Relaxed crystal structures

RbH2SI (Pmma), relaxed in rev-vdW-DF2:
{"group": "Pmma", "cell": {"a": 9.881, "b": 5.26, "c": 6.064}, "sites": [["Rb", "2a", 0, 0, 0], ["H", "4k", 0.25, 0.189, 0.444], ["S", "2e", 0.25, 0, 0.5996], ["I", "2f", 0.25, 0.5, 0.085]]}

RbCu2I3 (Cmcm), relaxed in rev-vdW-DF2:
{"group": "Cmcm", "cell": {"a": 11.097, "b": 13.707, "c": 5.325}, "sites": [["Rb", "4c", 0, 0.6982, 0.25], ["Cu", "8e", 0.1667, 0, 0], ["I", "4c", 0, 0.1095, 0.25], ["I", "8g", 0.2893, 0.8701, 0.25]]}

RbIO4 (I41/a), relaxed in rev-vdW-DF2:
{"group": "I4_1/a", "origin": 2, "cell": {"a": 5.933, "c": 12.959}, "sites": [["I", "4a", 0, 0.25, 0.125], ["Rb", "4b", 0, 0.25, 0.625], ["O", "16f", 0.1278, 0.0349, 0.203]]}

RbC8I (Imm2), relaxed in rev-vdW-DF2:
{"group": "Imm2", "cell": {"a": 4.938, "b": 4.285, "c": 15.546}, "sites": [["Rb", "2a", 0, 0, 0.199], ["I", "2a", 0, 0, 0.7682], ["C", "4d", 0, 0.3334, -0.0019], ["C", "4d", 0, 0.8335, 0.4977], ["C", "8e", 0.2501, 0.1666, -0.0022]]}

RbC8I (Pm), relaxed in rev-vdW-DF2:
{"group": "Pm", "cell": {"a": 4.286, "b": 4.937, "c": 7.894, "beta": 99.97}, "sites": [["Rb", "1a", 0.038, 0, 0.4], ["I", "1b", 0.5824, 0.5, 0.539], ["C", "1a", 0.2435, 0, -0.0031], ["C", "1a", 0.5773, 0, -0.0024], ["C", "1b", 0.2443, 0.5, -0.0019], ["C", "1b", 0.5771, 0.5, -0.0012], ["C", "2c", 0.077, 0.2503, -0.0027], ["C", "2c", 0.7439, 0.2503, -0.002]]}

Rb2(N3)I (P4/mbm), relaxed in rev-vdW-DF2:
{"group": "P4/mbm", "cell": {"a": 6.245, "c": 7.976}, "sites": [["Rb", "4e", 0, 0, 0.2376], ["N", "2d", 0, 0.5, 0], ["N", "4g", 0.1343, 0.6343, 0], ["I", "2c", 0, 0.5, 0.5]]}

Rb2C6I (P-3m1), relaxed in rev-vdW-DF2:
{"group": "P-3m1", "cell": {"a": 4.334, "c": 10.612}, "sites": [["Rb", "2d", "1/3", "2/3", 0.2648], ["I", "1b", 0, 0, 0.5], ["C", "6g", 0.3333, 0, 0]]}

Rb2PtI6 (Fm-3m), relaxed in rev-vdW-DF2:
{"group": "Fm-3m", "cell": {"a": 11.186}, "sites": [["Pt", "4a", 0, 0, 0], ["Rb", "8c", 0.25, 0.25, 0.25], ["I", "24e", 0.2413, 0, 0]]}

Rb2C6I (P-3m1), relaxed in r2SCAN:
{"group": "P-3m1", "cell": {"a": 4.328, "c": 10.628}, "sites": [["Rb", "2d", "1/3", "2/3", 0.2632], ["I", "1b", 0, 0, 0.5], ["C", "6g", 0.3333, 0, 0]]}
